Relaxed structures: I4/mmm NbPd3(112) on I4/mmm TiAl3(112)

1 cell of NbPd3(112) on 1 of TiAl3(112), with [11-1] along [11-1]; the film is strained by +4.1% and −2.1% in the plane and −0.5% along its normal. The learned potential PET-MAD placed the film on the substrate, for up to three pairs of terminations. DFT then relaxed up to 6 Å on each side of the interface, with the rest of the substrate held and the rest of the film rigid, and the same atoms of each slab alone.

The interface (18 Al, 6 Nb, 18 Pd and 6 Ti atoms), relaxed in r2SCAN+rVV10:
48
Lattice="5.0545 0 0 0 5.3961 0 0 0 38.4" pbc="T T F"
Al 2.72 0.004 6.756
Al 0.319 1.389 6.809
Al 0.317 4.015 6.811
Ti 2.913 2.7 6.863
Ti 4.329 0.001 9.053
Al 1.809 1.349 9.081
Al 4.361 2.699 9.116
Al 1.81 4.047 9.081
Al 0.734 0 11.362
Al 3.261 1.349 11.362
Ti 0.734 2.698 11.362
Al 3.261 4.047 11.362
Ti 2.174 0 13.643
Al 4.701 1.349 13.643
Al 2.174 2.698 13.643
Al 4.701 4.047 13.643
Al 3.625 0.001 15.917
Al 1.095 1.358 15.925
Al 1.095 4.04 15.925
Ti 3.62 2.699 15.952
Ti 0.049 0.002 18.155
Al 2.565 1.339 18.2
Al 2.565 4.062 18.2
Al 5.006 2.7 18.31
Pd 1.53 2.703 20.2
Pd 4.098 1.33 20.366
Pd 4.098 4.075 20.366
Nb 1.585 0.005 20.553
Pd 2.494 1.368 22.648
Nb 0 2.703 22.617
Pd 2.494 4.038 22.648
Pd 4.95 0.005 22.669
Nb 3.422 0.006 24.922
Pd 0.904 1.358 24.884
Pd 3.448 2.704 24.886
Pd 0.904 4.049 24.884
Pd 1.843 0.006 27.13
Pd 4.371 1.352 27.13
Nb 1.843 2.704 27.13
Pd 4.37 4.056 27.13
Pd 2.778 1.358 29.365
Pd 0.276 2.703 29.367
Pd 2.778 4.05 29.364
Nb 0.229 0.005 29.464
Nb 3.748 2.706 31.445
Pd 1.139 1.35 31.602
Pd 1.139 4.064 31.599
Pd 3.72 0.006 31.683

The strained slab of I4/mmm NbPd3(112) alone (6 Nb and 18 Pd atoms), relaxed in r2SCAN+rVV10:
24
Lattice="5.0545 0 0 0 5.3961 0 0 0 25.6" pbc="T T F"
Pd 1.586 2.706 7.101
Pd 4.187 1.374 7.212
Pd 4.188 4.039 7.212
Nb 1.59 0.008 7.371
Nb 0.06 2.706 9.332
Pd 5.054 0.008 9.448
Pd 2.533 1.36 9.44
Pd 2.533 4.051 9.44
Nb 3.466 0.007 11.709
Pd 0.949 1.364 11.676
Pd 3.491 2.705 11.675
Pd 0.949 4.046 11.676
Pd 1.897 0.006 13.915
Pd 4.425 1.352 13.915
Nb 1.897 2.704 13.915
Pd 4.424 4.057 13.915
Pd 2.832 4.05 16.148
Nb 0.283 0.005 16.248
Pd 2.832 1.359 16.15
Pd 0.33 2.704 16.151
Nb 3.803 2.707 18.23
Pd 1.194 1.351 18.387
Pd 1.194 4.064 18.383
Pd 3.774 0.007 18.468
